Relaxed structures: amorphous SiO2/HfO2 with an oxide layer of 75% B and 25% Ta

Each slab has the added oxide between SiO2 below and HfO2 above. Learned potentials melted, quenched and relaxed it. DFT then relaxed only its middle, for up to 12 steps.

A slab (B6Hf24O110Si24Ta2), relaxed in r2SCAN:
166
Lattice="10.5 0 0 0 10.5 0 0 0 29" pbc="T T F"
O 1.498 8.148 5.159
O 4.139 8.991 5.289
O 9.318 9.075 5.261
O 6.758 9.815 5.529
O 3.448 6.298 5.579
Si 2.994 7.885 5.762
Si 0.307 8.926 5.95
O 0.81 10.486 6.053
Si 5.265 9.789 6.215
Si 8.231 9.89 6.187
O 5.073 0.924 6.389
O 8.931 0.849 6.579
O 4.364 3.748 6.62
O 0.397 2.699 6.831
Si 3.603 5.219 6.84
Si 0.012 1.104 6.942
Si 4.455 2.186 7.226
O 2.082 4.79 7.27
O 2.952 1.601 7.425
O 2.825 8.132 7.37
O 10.45 8.149 7.369
O 5.263 8.869 7.592
O 8.076 9.159 7.62
Si 1.056 3.74 7.94
O 4.382 6.175 7.948
O 8.307 6.559 8.04
Si 4.171 7.804 8.228
Si 9.045 8.014 8.198
O 0.596 0.721 8.44
O 5.297 2.321 8.625
O 6.665 4.502 8.741
O 10.365 4.466 8.747
Si 2.056 1.378 8.758
O 1.803 2.929 9.162
Si 7.559 5.764 9.231
Si 5.758 3.5 9.654
O 4.055 8.112 9.768
O 9.257 8.279 9.767
O 2.663 0.436 9.895
O 6.559 6.768 10.024
O 4.385 4.1 10.341
Si 10.228 4.962 10.286
O 8.659 5.335 10.352
O 0.687 6.24 10.575
O 6.651 3.129 10.988
Si 3.991 8.335 11.35
Si 9.079 8.605 11.326
O 0.056 3.862 11.416
Si 3.002 0.534 11.473
Si 6.599 6.907 11.647
O 8.717 10.147 11.552
O 3.375 2.056 11.718
O 4.13 9.909 11.721
Si 3.785 3.599 11.789
O 2.551 7.761 11.78
Si 1.081 7.117 11.89
O 7.913 7.747 12.039
O 5.22 7.611 12.09
O 0.004 8.316 12.053
O 6.708 5.469 12.334
Si 6.45 3.887 12.446
O 2.649 4.563 12.356
O 1.792 0.174 12.484
O 9.272 1.933 12.453
Si 10.162 3.201 12.823
Si 8.722 0.5 12.919
O 4.935 3.649 12.905
O 1.015 6.215 13.222
O 7.253 0.666 13.531
O 7.263 3.355 13.699
Si 2.317 5.385 13.729
O 0.877 2.683 13.785
O 9.416 4.231 13.849
O 9.748 10.344 14.018
Ta 1.132 10.126 14.164
O 3.506 6.303 14.261
B 8.277 3.805 14.498
O 1.74 8.487 14.639
B 6.73 0.397 14.766
B 1.041 3.378 14.983
O 1.835 4.467 14.994
O 4.123 9.563 15.378
O 6.921 9.751 15.423
O 5.945 1.342 15.456
O 1.725 0.626 15.556
Hf 3.528 7.758 15.603
O 8.138 3.682 15.824
O 0.466 2.859 16.129
O 5.502 7.496 16.283
O 7.833 6.819 16.568
Hf 6.615 2.776 16.769
B 6.739 7.62 16.775
Hf 5.412 10.021 16.802
O 2.325 7.623 17.229
O 10.013 7.581 17.283
Hf 1.92 1.371 17.445
B 0.103 3.268 17.429
O 5.15 3.785 17.434
B 8.818 7.014 17.518
O 3.786 0.645 17.653
O 2.61 3.137 17.732
O 6.96 8.671 17.739
O 10.469 4.533 17.84
O 6.688 1.065 17.998
O 0.575 10.013 18.17
O 0.08 2.167 18.288
Ta 1.009 8.164 18.346
O 4.41 8.861 18.344
O 7.538 3.506 18.532
O 8.443 6.744 18.849
Hf 3.926 3.785 19.027
O 3.748 5.792 18.957
Hf 3.811 0.091 19.63
O 2.015 1.004 19.625
O 0.777 6.817 19.599
Hf 0.485 4.91 19.736
Hf 7.385 5.163 19.749
Hf 4.162 7.467 19.748
Hf 7.375 8.503 19.672
Hf 10.434 0.605 19.832
O 4.864 1.776 19.844
Hf 6.922 2.028 19.751
O 6.146 6.864 19.949
O 2.452 8.815 20.075
O 8.79 1.52 20.18
O 9.193 9.302 20.19
O 2.13 3.986 20.277
O 5.818 3.997 20.291
O 5.67 9.393 20.337
O 9.138 4.39 20.363
O 0.402 0.121 21.917
O 3.887 0.113 21.912
O 7.407 0.115 21.916
O 0.404 5.37 21.912
O 3.903 5.366 21.915
O 7.385 5.369 21.917
O 0.397 2.847 22.114
O 3.896 2.837 22.098
O 7.392 2.843 22.104
O 0.402 8.093 22.104
O 3.9 8.089 22.106
O 7.404 8.093 22.114
Hf 2.15 3.96 22.395
Hf 5.642 3.962 22.399
Hf 9.145 3.958 22.397
Hf 2.151 9.211 22.397
Hf 5.65 9.204 22.396
Hf 9.154 9.212 22.403
Hf 0.398 1.374 23.501
Hf 3.894 1.373 23.493
Hf 7.395 1.376 23.495
Hf 0.402 6.626 23.495
Hf 3.899 6.622 23.499
Hf 7.398 6.622 23.501
O 2.146 0.082 23.873
O 5.645 0.082 23.859
O 9.152 0.084 23.874
O 2.151 2.525 23.924
O 5.642 2.523 23.924
O 9.14 2.523 23.923
O 2.151 5.333 23.867
O 5.644 5.33 23.877
O 9.147 5.333 23.863
O 2.149 7.775 23.925
O 5.649 7.772 23.926
O 9.154 7.773 23.926

A slab (B6Hf24O110Si24Ta2), relaxed in r2SCAN:
166
Lattice="10.5 0 0 0 10.5 0 0 0 29" pbc="T T F"
O 9.98 6.447 5.302
O 8.835 9.25 5.323
O 1.002 4.284 5.648
O 8.344 1.584 5.73
Si 9.176 7.733 5.941
O 8.813 4.104 6.044
O 4.013 0.08 6.104
O 3.7 4.014 6.066
Si 10.143 5.045 6.143
O 7.734 7.048 6.133
O 5.351 8.254 6.097
O 2.123 1.965 6.169
Si 8.335 0.041 6.252
O 6.27 3.27 6.314
Si 2.203 3.553 6.474
O 1.362 9.98 6.528
Si 7.845 2.907 6.565
O 6.756 10.362 6.591
O 5.545 5.747 6.684
Si 5.262 9.753 6.72
Si 2.582 0.539 6.756
Si 6.294 7.138 6.814
Si 5.084 4.227 6.882
O 10.095 8.07 7.237
O 9.394 0.018 7.507
Si 0.196 9.522 7.593
O 10.331 5.324 7.745
O 1.98 3.914 8.062
O 7.871 2.614 8.18
O 4.989 9.603 8.307
O 2.798 0.661 8.356
O 6.611 7.559 8.361
O 4.756 4.007 8.452
Si 0.583 4.335 8.792
O 10.26 2.956 8.964
O 0.914 9.46 9.042
Si 6.01 8.772 9.238
Si 8.825 2.605 9.472
O 7.223 9.781 9.511
Si 2.012 10.498 9.648
Si 4.911 4.405 9.999
O 6.425 4.962 10.104
O 8.847 1.185 10.195
O 0.935 4.824 10.303
O 3.19 9.841 10.488
O 8.629 3.785 10.564
O 5.295 8.297 10.595
Si 7.687 0.21 10.709
O 1.188 0.884 10.729
O 4.038 5.58 10.67
O 4.719 3.067 10.941
O 9.913 7.542 11.017
O 6.51 1.192 11.262
Si 7.483 4.648 11.258
B 9.015 6.826 11.419
Si 4.035 8.903 11.445
O 8.01 6.079 11.827
O 8.192 9.708 11.85
Si 1.082 4.444 11.88
O 3.064 7.683 11.884
Si 5.806 2.448 11.97
Si 3.569 6.164 12.128
O 1.049 2.872 12.249
Si 0.85 1.265 12.269
O 6.81 3.675 12.364
O 2.397 5.132 12.541
O 10.349 5.111 12.694
O 4.658 9.766 12.654
O 9.866 0.871 12.895
O 1.828 0.445 13.276
O 4.687 6.354 13.303
Si 8.838 10.15 13.261
O 5.219 1.86 13.385
O 9.531 8.861 13.937
O 7.521 0.007 14.155
Si 10.23 5.394 14.276
Hf 5.609 10.101 14.294
B 0.193 8.279 14.37
B 1.553 10.419 14.534
O 0.205 6.917 14.6
B 4.748 6.967 14.57
O 1.286 9.047 14.648
B 5.445 2.29 14.703
O 8.709 5.022 14.695
O 5.37 8.227 14.76
O 5.992 3.479 14.957
O 0.643 4.284 15.072
O 1.627 0.698 15.62
O 5.17 1.279 15.6
O 4.252 6.386 15.666
Ta 7.481 4.239 15.941
O 8.479 2.421 16.169
B 0.611 4.208 16.425
O 6.743 5.907 16.365
O 0.471 3.079 17.203
O 0.644 5.357 17.167
O 3.501 0.288 17.531
O 10.119 0.424 17.497
Hf 1.7 1.316 17.497
O 6.479 3.197 17.527
O 8.639 4.705 17.507
Hf 5.091 6.917 17.456
O 6.887 0.506 17.586
O 3.278 2.768 17.6
O 3.273 8.111 17.585
O 6.836 8.204 17.59
Ta 8.544 1.433 17.744
Hf 5.032 1.623 17.848
O 10.218 7.754 17.843
Hf 8.281 6.745 18.089
Hf 1.768 6.804 18.099
O 3.612 5.664 18.211
O 6.35 5.912 18.803
Hf 10.354 4.222 19.07
Hf 10.255 9.383 19.112
Hf 3.393 9.464 19.113
O 1.518 10.492 19.067
Hf 3.146 3.998 19.191
Hf 7.04 4.172 19.207
Hf 6.773 9.48 19.174
O 8.703 2.695 19.296
O 8.56 0.03 19.375
O 5.115 0.237 19.392
O 1.482 5.352 19.524
O 5.04 8.144 19.538
O 1.473 2.777 19.569
O 5.049 3.027 19.577
O 1.615 8.078 19.64
O 8.438 8.056 19.65
O 8.776 5.409 19.693
O 3.31 3.941 21.262
O 6.815 3.945 21.264
O 10.312 3.942 21.258
O 3.325 9.195 21.269
O 6.821 9.196 21.274
O 10.316 9.191 21.271
O 3.316 1.419 21.459
O 6.817 1.422 21.465
O 10.317 1.417 21.453
O 3.316 6.671 21.456
O 6.816 6.672 21.464
O 10.317 6.671 21.457
Hf 1.565 2.536 21.743
Hf 8.568 2.537 21.747
Hf 5.065 2.537 21.75
Hf 1.567 7.787 21.752
Hf 5.068 7.788 21.756
Hf 8.568 7.79 21.757
Hf 3.313 5.201 22.843
Hf 6.815 5.202 22.848
Hf 10.314 5.2 22.841
Hf 10.319 10.455 22.849
Hf 3.318 10.453 22.851
Hf 6.818 10.454 22.855
O 1.563 3.911 23.212
O 5.064 3.911 23.217
O 8.565 3.913 23.215
O 1.57 9.162 23.22
O 5.068 9.164 23.225
O 8.568 9.163 23.229
O 1.565 1.104 23.274
O 5.065 1.104 23.279
O 8.571 1.105 23.276
O 1.565 6.351 23.272
O 5.062 6.351 23.279
O 8.567 6.352 23.276

A slab (B6Hf24O110Si24Ta2), relaxed in r2SCAN:
166
Lattice="10.5 0 0 0 10.5 0 0 0 29" pbc="T T F"
O 6.786 10.088 5.295
O 1.712 0.873 5.423
O 9.535 0.22 5.5
O 4.285 0.281 5.488
O 4.627 8.132 5.554
O 3.583 2.873 5.847
O 4.343 5.45 5.802
O 7.779 2.079 5.854
O 2.183 6.984 5.87
Si 5.308 9.598 5.905
Si 8.001 0.454 6.033
Si 3.167 1.306 6.056
Si 0.483 0.132 6.235
O 9.868 6.897 6.179
Si 3.774 6.914 6.266
O 8.024 4.979 6.446
O 0.832 9.074 6.508
Si 4.42 4.039 6.63
Si 0.841 7.464 6.657
Si 7.532 3.424 6.778
O 5.934 3.531 6.836
Si 8.569 6.41 7.069
O 7.524 7.674 7.31
O 5.565 9.463 7.502
O 7.997 10.326 7.562
O 0.487 0.898 7.682
O 3.092 1.121 7.661
O 3.866 6.94 7.91
O 8.294 2.97 8.129
O 3.903 4.361 8.144
Si 7.041 9.083 8.064
O 1.005 6.893 8.181
Si 1.804 0.98 8.626
O 9.058 6.115 8.579
Si 3.947 5.738 9.017
Si 10.319 6.858 9.322
O 1.943 2.319 9.505
Si 8.612 2.296 9.603
O 7.059 9.046 9.642
O 5.459 5.916 9.711
O 9.998 8.442 9.722
O 1.376 10.296 9.694
O 9.339 0.801 9.785
O 9.573 3.448 10.159
Si 10.33 10.004 10.202
O 2.947 5.918 10.269
O 0.199 5.841 10.533
O 7.267 2.289 10.568
O 5.061 10.38 10.909
Si 2.38 2.635 11.017
Si 6.321 9.356 11.044
O 3.631 3.647 11.159
Si 10.371 4.373 11.182
Si 5.879 6.411 11.213
O 5.647 7.973 11.486
O 1.096 3.401 11.629
O 7.414 6.097 11.64
Si 3.413 5.175 11.661
O 2.928 1.306 11.757
O 10.226 9.982 11.84
O 7.445 9.872 12.063
Si 4.356 0.655 12.153
Si 6.92 2.405 12.167
O 4.82 5.71 12.217
O 9.484 4.654 12.503
O 5.492 1.752 12.579
O 6.953 3.891 12.803
Si 7.979 5.151 12.842
O 2.295 5.325 12.789
O 8.146 1.706 12.98
Ta 8.951 0.022 13.167
O 3.982 10.091 13.314
Si 2.212 4.601 14.244
O 8.1 5.869 14.288
O 10.178 0.941 14.404
O 1.174 3.351 14.381
O 3.672 3.993 14.536
O 8.319 9.473 14.568
B 3.953 9.614 14.584
O 3.1 8.742 15.095
O 1.677 5.739 15.192
O 4.369 1.916 15.303
O 5.036 10.143 15.406
Ta 10.488 2.446 15.532
B 4.391 3.311 15.475
B 5.293 1.004 15.556
O 5.939 7.565 15.797
O 6.615 1.213 15.883
Hf 9.031 6.126 16.003
Hf 7.006 9.172 16.05
O 9.796 4.243 16.228
Hf 2.216 7.308 16.246
O 0.135 7.353 16.176
O 4.004 6.3 16.265
O 8.699 2.079 16.514
O 5.046 3.89 16.483
B 5.212 6.799 16.618
B 7.38 1.909 16.792
O 8.369 7.926 16.859
O 0.896 1.978 16.995
O 8.086 5.436 17.728
O 1.654 8.904 17.665
O 2.983 3.055 17.845
Hf 10.09 8.512 17.842
O 6.987 9.971 17.802
Hf 3.921 4.764 17.949
O 5.562 6.422 17.907
O 7.008 2.5 17.962
O 2.275 6.086 17.993
Hf 9.017 3.621 18.17
O 4.553 8.999 18.707
O 9.634 10.148 18.782
O 0.211 4.297 18.936
O 9.851 1.953 19.111
Hf 1.571 2.602 19.083
O 10.187 7.115 19.106
Hf 2.769 9.432 19.238
B 9.157 0.792 19.293
Hf 6.875 5.894 19.313
O 5.332 4.374 19.418
Hf 6.247 9.616 19.546
Hf 1.214 5.974 19.68
O 2.322 0.833 19.834
O 5.31 0.872 19.799
Hf 6.155 2.564 19.838
O 7.862 4.124 19.937
O 7.223 7.759 19.94
O 7.924 0.82 19.971
O 2.5 4.298 20.008
O 2.371 7.703 20.087
O 4.216 2.523 21.637
O 9.467 2.519 21.633
O 4.217 6.021 21.635
O 9.466 6.018 21.633
O 4.216 9.52 21.636
O 9.466 9.517 21.634
O 1.688 2.519 21.832
O 6.939 2.518 21.83
O 1.689 6.02 21.83
O 6.937 6.018 21.829
O 1.688 9.521 21.831
O 6.937 9.519 21.829
Hf 2.801 0.77 22.12
Hf 8.051 0.768 22.116
Hf 2.801 4.272 22.119
Hf 8.052 4.269 22.116
Hf 2.802 7.771 22.118
Hf 8.051 7.769 22.116
Hf 0.214 2.518 23.219
Hf 5.466 2.519 23.221
Hf 0.213 6.018 23.219
Hf 5.465 6.018 23.219
Hf 0.215 9.518 23.22
Hf 5.465 9.518 23.22
O 1.359 0.768 23.643
O 4.167 0.772 23.594
O 6.609 0.768 23.642
O 9.416 0.771 23.591
O 1.358 4.269 23.641
O 4.167 4.275 23.595
O 6.609 4.268 23.641
O 9.417 4.27 23.592
O 1.359 7.769 23.643
O 4.168 7.771 23.595
O 6.61 7.768 23.639
O 9.417 7.769 23.591

A slab (B6Hf24O110Si24Ta2), relaxed in r2SCAN:
166
Lattice="10.5 0 0 0 10.5 0 0 0 29" pbc="T T F"
O 7.659 10.104 5.345
O 9.969 1.146 5.442
O 10.209 9.089 5.355
O 5.078 9.391 5.42
O 5.818 1.536 5.46
O 4.571 6.675 5.536
O 2.568 8.235 5.555
O 1.618 2.688 5.705
Si 6.171 0 5.921
O 4.926 4.071 5.907
O 2.42 5.132 5.947
Si 9.177 10.267 5.875
Si 4.148 8.184 6.01
O 7.561 3.459 6.095
Si 1.2 8.951 6.069
O 1.77 10.483 6.081
Si 0.911 1.338 6.212
Si 6.017 2.934 6.299
Si 4.015 5.354 6.324
Si 1.333 4.062 6.54
O 10.188 4.301 6.547
Si 8.727 3.839 7.184
O 0.701 8.116 7.373
O 9.097 10.41 7.516
O 6.209 0.022 7.551
O 4.386 8.223 7.632
O 0.667 1.459 7.811
O 5.759 2.565 7.87
O 4.184 5.686 7.933
O 8.077 5.046 8.045
O 1.819 3.884 8.062
O 8.884 2.545 8.157
Si 9.695 1.157 8.401
Si 5.887 1.155 8.661
Si 4.749 7.035 8.693
O 6.361 6.863 8.902
Si 0.97 7.788 8.908
O 1.29 6.228 9.143
Si 7.496 5.806 9.335
O 2.284 8.702 9.255
O 4.537 0.915 9.522
Si 1.535 4.646 9.459
O 7.098 0.909 9.742
O 9.857 0.812 9.937
O 10.422 8.456 9.943
O 0.138 4.141 10.148
O 8.549 6.775 10.102
O 4.149 7.304 10.194
O 2.719 4.286 10.498
O 7.007 4.746 10.493
Si 3.023 8.394 10.653
Si 4.309 0.653 11.113
O 7.394 9.033 11.111
Si 7.163 0.153 11.195
O 3.63 9.713 11.319
Si 8.198 7.656 11.44
Si 9.92 0.895 11.538
Si 0.341 8.619 11.519
O 3.416 1.857 11.711
Si 10.405 3.906 11.743
O 1.818 7.929 11.687
O 5.745 0.545 11.881
O 0.003 2.305 12.028
Si 7.497 5.018 12.031
O 0.381 10.172 11.993
O 8.393 0.743 12.063
O 9.026 4.545 12.209
Ta 2.854 3.566 12.317
O 7.331 6.611 12.345
O 9.584 7.922 12.263
O 1.163 4.487 12.566
O 4.411 4.496 12.784
O 6.708 4.182 13.159
B 5.44 4.153 13.636
O 2.579 2.895 14.082
O 1.309 1.055 14.724
O 5.219 3.772 14.931
B 2.067 2.133 15.086
B 0.839 0.087 15.577
O 9.527 4.359 15.596
O 5.005 6.515 15.678
O 9.979 10.491 15.775
B 8.23 4.127 16.098
O 1.688 9.731 16.19
O 2.254 2.458 16.404
O 7.486 5.296 16.394
O 7.745 2.909 16.455
Hf 5.446 4.793 16.538
O 1.813 5.848 16.519
B 4.624 7.412 16.616
O 4.235 8.678 16.559
Ta 0.165 5.181 16.879
B 9.245 10.437 16.901
O 8.367 9.448 17.174
O 9.89 6.652 17.756
Hf 2.85 9.525 17.75
O 9.408 0.948 17.896
O 4.587 6.775 17.925
O 4.03 0.789 18.008
O 3.945 4.167 18
O 9.185 4.176 18.223
Hf 2.635 2.285 18.345
O 1.224 4.21 18.29
Hf 7.888 2.326 18.432
O 6.529 4.205 18.378
O 6.904 0.413 18.518
O 1.531 0.575 18.461
O 1.907 7.76 18.506
O 7.067 7.78 18.485
Hf 2.688 5.871 18.562
Hf 7.931 5.867 18.617
Si 7.701 9.359 18.729
O 9.188 9.271 19.548
O 4.173 9.236 19.551
Hf 0.024 0.589 19.742
Hf 5.202 0.589 19.707
Hf 0.185 7.644 19.746
Hf 5.332 7.587 19.789
O 4.025 2.372 19.948
Hf 5.138 4.072 19.854
Hf 10.402 4.055 19.898
O 9.251 2.334 19.979
O 4.031 5.852 20.109
O 9.286 5.957 20.089
O 1.294 2.433 20.179
O 6.548 2.377 20.156
O 1.333 5.862 20.201
O 6.6 5.87 20.238
O 6.64 9.328 20.247
O 1.094 9.373 20.348
O 0.163 0.618 21.904
O 5.413 0.617 21.906
O 0.16 4.113 21.901
O 5.41 4.116 21.905
O 0.165 7.616 21.904
O 5.413 7.614 21.905
O 2.691 0.615 22.102
O 7.94 0.615 22.108
O 2.688 4.115 22.103
O 7.939 4.114 22.101
O 2.692 7.613 22.102
O 7.941 7.615 22.099
Hf 1.577 2.364 22.387
Hf 6.828 2.365 22.391
Hf 1.578 5.865 22.388
Hf 6.827 5.864 22.388
Hf 1.579 9.364 22.388
Hf 6.829 9.364 22.39
Hf 4.165 0.615 23.491
Hf 9.417 0.613 23.492
Hf 4.163 4.114 23.493
Hf 9.414 4.113 23.489
Hf 4.165 7.613 23.491
Hf 9.414 7.613 23.489
O 0.213 2.365 23.861
O 3.02 2.365 23.914
O 5.461 2.366 23.863
O 8.271 2.366 23.916
O 0.21 5.864 23.859
O 3.018 5.865 23.917
O 5.46 5.863 23.862
O 8.269 5.865 23.912
O 0.212 9.366 23.86
O 3.021 9.365 23.913
O 5.462 9.363 23.862
O 8.271 9.362 23.916

A slab (B6Hf24O110Si24Ta2), relaxed in r2SCAN:
166
Lattice="10.5 0 0 0 10.5 0 0 0 30" pbc="T T F"
O 7.376 3.233 5.482
O 6.539 0.26 5.89
Si 7.037 1.801 6.267
O 9.09 5.178 6.382
O 6.461 5.6 6.436
Si 7.638 4.477 6.523
O 8.537 1.467 6.795
O 4.227 7.091 6.896
O 10.352 9.984 6.851
O 5.668 2.308 7.007
O 6.605 8.215 6.954
O 0.634 2.072 7.075
O 10.481 7.232 7.11
Si 6.073 9.755 7.106
O 4.453 9.65 7.243
Si 5.798 6.813 7.265
Si 9.944 0.983 7.381
O 2.06 8.692 7.377
O 3.15 3.108 7.472
O 0.946 4.693 7.484
Si 10.15 5.696 7.507
Si 0.469 8.68 7.627
Si 3.575 8.362 7.713
Si 1.544 3.213 7.813
O 7.687 3.846 8.021
Si 4.573 2.698 8.133
O 6.627 10.364 8.522
O 5.784 6.479 8.872
O 9.738 0.863 8.982
O 5.279 3.87 9.047
O 9.519 5.755 9.001
O 4.537 1.378 9.089
O 0.088 8.867 9.209
O 3.736 7.984 9.302
O 1.504 2.949 9.401
Si 6.876 3.673 9.405
Si 5.978 0.838 9.654
O 6.985 2.12 9.903
Si 4.934 7.114 10.103
O 7.307 4.811 10.425
Si 10.026 6.126 10.528
B 0.441 8.652 10.49
Si 9.972 0.586 10.618
Si 0.851 3.291 10.822
O 0.606 7.332 10.859
O 6.335 7.529 10.903
O 5.646 0.083 11.038
O 0.036 4.673 10.96
O 10.487 1.994 11.206
O 0.481 9.847 11.162
O 4.274 6.165 11.261
Si 7.244 6.194 11.306
O 8.773 6.649 11.405
O 8.679 0.265 11.579
O 2.003 3.512 11.908
Si 5.397 0.117 12.643
O 6.56 5.641 12.646
Si 4.936 5.6 12.689
O 4.469 4.069 12.827
O 4.69 1.502 13.103
O 4.432 9.418 13.132
Si 8.422 0.216 13.198
Si 1.565 3.806 13.437
O 6.83 10.493 13.382
O 10.477 3.564 13.61
Si 4.145 2.829 13.796
O 1.843 5.328 13.885
O 8.836 1.582 13.977
O 4.617 6.456 13.995
O 9.253 9.563 13.979
O 2.56 2.771 14.21
Si 9.485 2.862 14.686
Hf 4.103 8.225 14.65
O 2.365 7.353 14.921
B 2.172 6.016 15.032
O 4.83 3.139 15.237
O 8.224 3.821 15.162
O 7.706 6.637 15.254
B 9.315 9.219 15.312
O 0.051 9.32 15.947
O 10.426 2.713 15.995
O 8.213 8.855 16.01
O 5.913 8.055 16.125
O 2.293 5.279 16.229
B 7.38 7.75 16.201
Ta 7.866 5.207 16.393
O 3.997 9.212 16.44
O 5.896 5.165 16.902
Ta 4.464 3.74 16.969
B 4.886 8.413 17.041
O 9.638 5.238 17.061
Hf 0.849 4.013 17.175
O 1.85 7.872 17.443
Si 0.647 8.938 17.395
O 2.779 2.975 17.494
O 7.6 7.034 17.537
O 5.598 2.632 17.772
O 4.648 7.679 18.211
O 10.058 8.253 18.388
O 1.025 10.243 18.361
O 4.103 5.097 18.722
O 7.049 10.052 18.678
O 0.542 2.852 18.803
O 7.675 4.931 18.796
O 0.953 5.447 18.833
Hf 5.987 6.223 18.805
O 3.998 0.75 18.856
Hf 2.552 6.733 18.85
Hf 2.193 1.352 19.06
Hf 5.903 1.075 19.187
Hf 9.039 6.758 19.242
O 7.932 2.018 19.474
O 7.177 7.455 19.915
O 1.989 7.978 20.2
B 8.979 1.686 20.286
O 2.499 2.896 20.424
Hf 0.739 4.12 20.428
Hf 0.622 9.317 20.372
Hf 7.612 9.354 20.421
O 5.752 2.853 20.451
Hf 7.588 3.838 20.494
Hf 4.11 4.055 20.558
O 9.275 0.379 20.673
O 9.399 8.211 20.724
O 1.885 0.358 20.784
O 5.851 5.382 20.756
O 9.417 5.37 20.754
O 9.492 2.798 20.918
O 2.466 5.406 20.884
O 6.098 0.153 20.958
O 4.131 4.286 22.549
O 7.634 4.291 22.544
O 0.632 9.537 22.547
O 4.14 9.538 22.545
O 7.63 9.539 22.547
O 0.637 4.285 22.55
O 0.633 1.562 22.747
O 4.137 1.562 22.741
O 7.634 1.567 22.732
O 0.637 6.811 22.743
O 4.134 6.813 22.739
O 7.634 6.814 22.74
Hf 2.384 0.449 23.03
Hf 5.886 0.446 23.03
Hf 9.382 0.449 23.031
Hf 2.385 5.697 23.035
Hf 5.883 5.698 23.03
Hf 9.384 5.7 23.03
Hf 0.634 3.034 24.134
Hf 4.136 3.031 24.132
Hf 7.634 3.033 24.126
Hf 0.634 8.283 24.13
Hf 4.136 8.283 24.13
Hf 7.633 8.283 24.131
O 2.384 4.324 24.509
O 5.883 4.324 24.5
O 9.383 4.326 24.502
O 2.384 9.576 24.499
O 5.883 9.575 24.506
O 9.379 9.576 24.503
O 2.386 1.884 24.558
O 5.889 1.882 24.555
O 9.379 1.885 24.558
O 2.386 7.135 24.558
O 5.883 7.132 24.557
O 9.384 7.135 24.556
